Relaxed structures: Mg2LaZnP3

In Mg2LaZnP3, one P atom in 18 (3-fold site) was replaced by As or Sb. All runs used one cell of 42 atoms, in which the atoms and the lattice relaxed.

Mg2LaZnP3 (P63/mmc), relaxed in r2SCAN+SOC:
{"group": "P6_3/mmc", "cell": {"a": 4.129, "c": 21.549}, "sites": [["La", "2a", 0, 0, 0], ["Mg", "4f", "1/3", "2/3", 0.6328], ["P", "2d", "1/3", "2/3", 0.75], ["P", "4f", "1/3", "2/3", 0.0834], ["Zn", "2c", "1/3", "2/3", 0.25]]}

Mg2LaZnP3 (P63/mmc), relaxed in HISS:
{"group": "P6_3/mmc", "cell": {"a": 4.126, "c": 21.494}, "sites": [["La", "2a", 0, 0, 0], ["Mg", "4f", "1/3", "2/3", 0.6327], ["P", "2d", "1/3", "2/3", 0.75], ["P", "4f", "1/3", "2/3", 0.0832], ["Zn", "2c", "1/3", "2/3", 0.25]]}

As substituting for P (3-fold site) in Mg2LaZnP3 (P63/mmc), 1 in 18, relaxed in HSE06:
{"group": "P31m", "cell": {"a": 7.178, "c": 21.482}, "sites": [["As", "1a", 0, 0, 0.9143], ["La", "3c", 0, 0.3334, 0.4999], ["La", "3c", 0, 0.3347, 0.0009], ["Mg", "1a", 0, 0, 0.1329], ["Mg", "1a", 0, 0, 0.3678], ["Mg", "2b", "1/3", "2/3", 0.133], ["Mg", "2b", "1/3", "2/3", 0.3678], ["Mg", "3c", 0, 0.6561, 0.8668], ["Mg", "3c", 0, 0.6672, 0.6319], ["P", "1a", 0, 0, 0.2504], ["P", "1a", 0, 0, 0.5824], ["P", "2b", "1/3", "2/3", 0.2504], ["P", "2b", "1/3", "2/3", 0.5827], ["P", "2b", "1/3", "2/3", 0.9181], ["P", "3c", 0, 0.6663, 0.7494], ["P", "3c", 0, 0.6667, 0.4171], ["P", "3c", 0, 0.6669, 0.0836], ["Zn", "1a", 0, 0, 0.7523], ["Zn", "2b", "1/3", "2/3", 0.7481], ["Zn", "3c", 0, 0.6667, 0.2505]]}

As substituting for P (3-fold site) in Mg2LaZnP3 (P63/mmc), 1 in 18, relaxed in PBEsol:
{"group": "P31m", "cell": {"a": 7.119, "c": 21.357}, "sites": [["As", "1a", 0, 0, 0.9148], ["La", "3c", 0, 0.3334, 0.4999], ["La", "3c", 0, 0.3344, 0.0009], ["Mg", "1a", 0, 0, 0.1325], ["Mg", "1a", 0, 0, 0.3682], ["Mg", "2b", "1/3", "2/3", 0.1326], ["Mg", "2b", "1/3", "2/3", 0.3682], ["Mg", "3c", 0, 0.6554, 0.8671], ["Mg", "3c", 0, 0.6672, 0.6315], ["P", "1a", 0, 0, 0.2504], ["P", "1a", 0, 0, 0.5814], ["P", "2b", "1/3", "2/3", 0.2504], ["P", "2b", "1/3", "2/3", 0.5818], ["P", "2b", "1/3", "2/3", 0.9191], ["P", "3c", 0, 0.6664, 0.7493], ["P", "3c", 0, 0.6667, 0.4179], ["P", "3c", 0, 0.6668, 0.0827], ["Zn", "1a", 0, 0, 0.7528], ["Zn", "2b", "1/3", "2/3", 0.7481], ["Zn", "3c", 0, 0.6667, 0.2505]]}

As substituting for P (3-fold site) in Mg2LaZnP3 (P63/mmc), 1 in 18, relaxed in r2SCAN:
{"group": "P31m", "cell": {"a": 7.164, "c": 21.575}, "sites": [["As", "1a", 0, 0, 0.0858], ["La", "3c", 0, 0.6653, 0.9991], ["La", "3c", 0, 0.6666, 0.5001], ["Mg", "1a", 0, 0, 0.6326], ["Mg", "1a", 0, 0, 0.8668], ["Mg", "2b", "1/3", "2/3", 0.6326], ["Mg", "2b", "1/3", "2/3", 0.8667], ["Mg", "3c", 0, 0.3329, 0.3677], ["Mg", "3c", 0, 0.3432, 0.1336], ["P", "1a", 0, 0, 0.4171], ["P", "1a", 0, 0, 0.7497], ["P", "2b", "1/3", "2/3", 0.0825], ["P", "2b", "1/3", "2/3", 0.4169], ["P", "2b", "1/3", "2/3", 0.7496], ["P", "3c", 0, 0.3331, 0.916], ["P", "3c", 0, "1/3", 0.5834], ["P", "3c", 0, 0.3337, 0.2506], ["Zn", "1a", 0, 0, 0.2481], ["Zn", "2b", "1/3", "2/3", 0.2517], ["Zn", "3c", 0, 0.3333, 0.7496]]}

As substituting for P (3-fold site) in Mg2LaZnP3 (P63/mmc), 1 in 18, relaxed in r2SCAN+SOC:
{"group": "P31m", "cell": {"a": 7.162, "c": 21.575}, "sites": [["As", "1a", 0, 0, 0.0859], ["La", "3c", 0, 0.6653, 0.9991], ["La", "3c", 0, 0.6666, 0.5001], ["Mg", "1a", 0, 0, 0.6326], ["Mg", "1a", 0, 0, 0.8667], ["Mg", "2b", "1/3", "2/3", 0.6326], ["Mg", "2b", "1/3", "2/3", 0.8666], ["Mg", "3c", 0, 0.3329, 0.3677], ["Mg", "3c", 0, 0.3432, 0.1336], ["P", "1a", 0, 0, 0.4171], ["P", "1a", 0, 0, 0.7497], ["P", "2b", "1/3", "2/3", 0.0825], ["P", "2b", "1/3", "2/3", 0.4168], ["P", "2b", "1/3", "2/3", 0.7496], ["P", "3c", 0, 0.3331, 0.916], ["P", "3c", 0, "1/3", 0.5834], ["P", "3c", 0, 0.3337, 0.2506], ["Zn", "1a", 0, 0, 0.2481], ["Zn", "2b", "1/3", "2/3", 0.2517], ["Zn", "3c", 0, 0.3333, 0.7496]]}

As substituting for P (3-fold site) in Mg2LaZnP3 (P63/mmc), 1 in 18, relaxed in HISS:
{"group": "P31m", "cell": {"a": 7.157, "c": 21.52}, "sites": [["As", "1a", 0, 0, 0.9143], ["La", "3c", 0, 0.6653, 0.0009], ["La", "3c", 0, 0.6666, 0.4999], ["Mg", "1a", 0, 0, 0.1331], ["Mg", "1a", 0, 0, 0.3675], ["Mg", "2b", "1/3", "2/3", 0.1332], ["Mg", "2b", "1/3", "2/3", 0.3675], ["Mg", "3c", 0, 0.3329, 0.6322], ["Mg", "3c", 0, 0.3435, 0.8665], ["P", "1a", 0, 0, 0.2503], ["P", "1a", 0, 0, 0.5826], ["P", "2b", "1/3", "2/3", 0.2504], ["P", "2b", "1/3", "2/3", 0.5829], ["P", "2b", "1/3", "2/3", 0.9178], ["P", "3c", 0, 0.3331, 0.0838], ["P", "3c", 0, 0.3333, 0.4169], ["P", "3c", 0, 0.3337, 0.7494], ["Zn", "1a", 0, 0, 0.752], ["Zn", "2b", "1/3", "2/3", 0.7482], ["Zn", "3c", 0, 0.3333, 0.2505]]}

Sb substituting for P (3-fold site) in Mg2LaZnP3 (P63/mmc), 1 in 18, relaxed in HSE06:
{"group": "P31m", "cell": {"a": 7.201, "c": 21.546}, "sites": [["La", "3c", 0, 0.3334, 0.5004], ["La", "3c", 0, 0.3373, 0.9968], ["Mg", "1a", 0, 0, 0.6316], ["Mg", "1a", 0, 0, 0.8659], ["Mg", "2b", "1/3", "2/3", 0.6316], ["Mg", "2b", "1/3", "2/3", 0.8656], ["Mg", "3c", 0, 0.6286, 0.1355], ["Mg", "3c", 0, 0.668, 0.3691], ["P", "1a", 0, 0, 0.4188], ["P", "1a", 0, 0, 0.7488], ["P", "2b", "1/3", "2/3", 0.0794], ["P", "2b", "1/3", "2/3", 0.418], ["P", "2b", "1/3", "2/3", 0.7487], ["P", "3c", 0, 0.6653, 0.2521], ["P", "3c", 0, 0.6666, 0.5829], ["P", "3c", 0, 0.6673, 0.915], ["Sb", "1a", 0, 0, 0.0938], ["Zn", "1a", 0, 0, 0.2422], ["Zn", "2b", "1/3", "2/3", 0.2563], ["Zn", "3c", 0, 0.6668, 0.7481]]}

Sb substituting for P (3-fold site) in Mg2LaZnP3 (P63/mmc), 1 in 18, relaxed in PBEsol:
{"group": "P31m", "cell": {"a": 7.14, "c": 21.419}, "sites": [["La", "3c", 0, 0.3336, 0.4996], ["La", "3c", 0, 0.3362, 0.0032], ["Mg", "1a", 0, 0, 0.1337], ["Mg", "1a", 0, 0, 0.3688], ["Mg", "2b", "1/3", "2/3", 0.1339], ["Mg", "2b", "1/3", "2/3", 0.3688], ["Mg", "3c", 0, 0.6247, 0.8645], ["Mg", "3c", 0, 0.6681, 0.6305], ["P", "1a", 0, 0, 0.2512], ["P", "1a", 0, 0, 0.5801], ["P", "2b", "1/3", "2/3", 0.2513], ["P", "2b", "1/3", "2/3", 0.5811], ["P", "2b", "1/3", "2/3", 0.922], ["P", "3c", 0, 0.6659, 0.7478], ["P", "3c", 0, 0.6667, 0.4179], ["P", "3c", 0, 0.6671, 0.0841], ["Sb", "1a", 0, 0, 0.9051], ["Zn", "1a", 0, 0, 0.7603], ["Zn", "2b", "1/3", "2/3", 0.7436], ["Zn", "3c", 0, 0.6667, 0.2523]]}

Sb substituting for P (3-fold site) in Mg2LaZnP3 (P63/mmc), 1 in 18, relaxed in r2SCAN:
{"group": "P31m", "cell": {"a": 7.188, "c": 21.636}, "sites": [["La", "3c", 0, 0.6628, 0.0031], ["La", "3c", 0, 0.6665, 0.4996], ["Mg", "1a", 0, 0, 0.1345], ["Mg", "1a", 0, 0, 0.368], ["Mg", "2b", "1/3", "2/3", 0.1347], ["Mg", "2b", "1/3", "2/3", 0.368], ["Mg", "3c", 0, 0.3321, 0.6314], ["Mg", "3c", 0, 0.3714, 0.8641], ["P", "1a", 0, 0, 0.2512], ["P", "1a", 0, 0, 0.5816], ["P", "2b", "1/3", "2/3", 0.2513], ["P", "2b", "1/3", "2/3", 0.5824], ["P", "2b", "1/3", "2/3", 0.9201], ["P", "3c", 0, 0.3327, 0.0854], ["P", "3c", 0, 0.3333, 0.4167], ["P", "3c", 0, 0.3348, 0.7479], ["Sb", "1a", 0, 0, 0.9058], ["Zn", "1a", 0, 0, 0.7581], ["Zn", "2b", "1/3", "2/3", 0.744], ["Zn", "3c", 0, 0.3332, 0.2519]]}

Sb substituting for P (3-fold site) in Mg2LaZnP3 (P63/mmc), 1 in 18, relaxed in r2SCAN+SOC:
{"group": "P31m", "cell": {"a": 7.187, "c": 21.636}, "sites": [["La", "3c", 0, 0.6628, 0.0031], ["La", "3c", 0, 0.6665, 0.4996], ["Mg", "1a", 0, 0, 0.1345], ["Mg", "1a", 0, 0, 0.3679], ["Mg", "2b", "1/3", "2/3", 0.1347], ["Mg", "2b", "1/3", "2/3", 0.368], ["Mg", "3c", 0, 0.3321, 0.6314], ["Mg", "3c", 0, 0.3713, 0.8641], ["P", "1a", 0, 0, 0.2512], ["P", "1a", 0, 0, 0.5817], ["P", "2b", "1/3", "2/3", 0.2513], ["P", "2b", "1/3", "2/3", 0.5824], ["P", "2b", "1/3", "2/3", 0.92], ["P", "3c", 0, 0.3327, 0.0854], ["P", "3c", 0, 0.3333, 0.4166], ["P", "3c", 0, 0.3348, 0.7479], ["Sb", "1a", 0, 0, 0.9058], ["Zn", "1a", 0, 0, 0.7581], ["Zn", "2b", "1/3", "2/3", 0.7441], ["Zn", "3c", 0, 0.3333, 0.2519]]}

Sb substituting for P (3-fold site) in Mg2LaZnP3 (P63/mmc), 1 in 18, relaxed in HISS:
{"group": "P31m", "cell": {"a": 7.181, "c": 21.583}, "sites": [["La", "3c", 0, 0.6625, 0.0031], ["La", "3c", 0, 0.6666, 0.4996], ["Mg", "1a", 0, 0, 0.1344], ["Mg", "1a", 0, 0, 0.3681], ["Mg", "2b", "1/3", "2/3", 0.1347], ["Mg", "2b", "1/3", "2/3", 0.3681], ["Mg", "3c", 0, 0.3321, 0.6313], ["Mg", "3c", 0, 0.3708, 0.8643], ["P", "1a", 0, 0, 0.2512], ["P", "1a", 0, 0, 0.5815], ["P", "2b", "1/3", "2/3", 0.2513], ["P", "2b", "1/3", "2/3", 0.5822], ["P", "2b", "1/3", "2/3", 0.9202], ["P", "3c", 0, 0.3327, 0.0853], ["P", "3c", 0, 0.3333, 0.4169], ["P", "3c", 0, 0.3349, 0.7479], ["Sb", "1a", 0, 0, 0.9063], ["Zn", "1a", 0, 0, 0.757], ["Zn", "2b", "1/3", "2/3", 0.744], ["Zn", "3c", 0, 0.3332, 0.2518]]}
